Relaxed crystal structures

Cs2CeCl4F2 (C2/m), relaxed in r2SCAN+rVV10:
{"group": "C2/m", "cell": {"a": 11.933, "b": 7.571, "c": 5.848, "beta": 100.53}, "sites": [["Cs", "4i", 0.3341, 0, 0.6779], ["Ce", "2a", 0, 0, 0], ["Cl", "8j", 0.1008, 0.2534, 0.795], ["F", "4i", 0.1398, 0, 0.2742]]}

CsGaF3 (Fm-3m), relaxed in r2SCAN+rVV10:
{"group": "Fm-3m", "cell": {"a": 8.875}, "sites": [["Cs", "8c", 0.25, 0.25, 0.25], ["Ga", "4a", 0, 0, 0], ["Ga", "4b", 0.5, 0.5, 0.5], ["F", "24e", 0.2146, 0, 0]]}

CsTlF3 (R-3), relaxed in r2SCAN+rVV10:
{"group": "R-3", "cell": {"a": 6.785, "c": 15.971}, "sites": [["Cs", "6c", 0, 0, 0.2509], ["Tl", "3a", 0, 0, 0], ["Tl", "3b", 0, 0, 0.5], ["F", "18f", 0.0372, 0.464, 0.2446]]}

CsTl3Cl4 (P4/mmm), relaxed in r2SCAN+rVV10:
{"group": "P4/mmm", "cell": {"a": 3.866, "c": 15.455}, "sites": [["Cs", "1a", 0, 0, 0], ["Tl", "1b", 0, 0, 0.5], ["Tl", "2g", 0, 0, 0.2584], ["Cl", "2h", 0.5, 0.5, 0.1371], ["Cl", "2h", 0.5, 0.5, 0.3791]]}

CsAuF3 (I4/mmm), relaxed in r2SCAN+rVV10:
{"group": "I4/mmm", "cell": {"a": 6.493, "c": 9.325}, "sites": [["Cs", "4d", 0, 0.5, 0.25], ["Au", "2a", 0, 0, 0], ["Au", "2b", 0, 0, 0.5], ["F", "8h", 0.2854, 0.2854, 0], ["F", "4e", 0, 0, 0.2145]]}
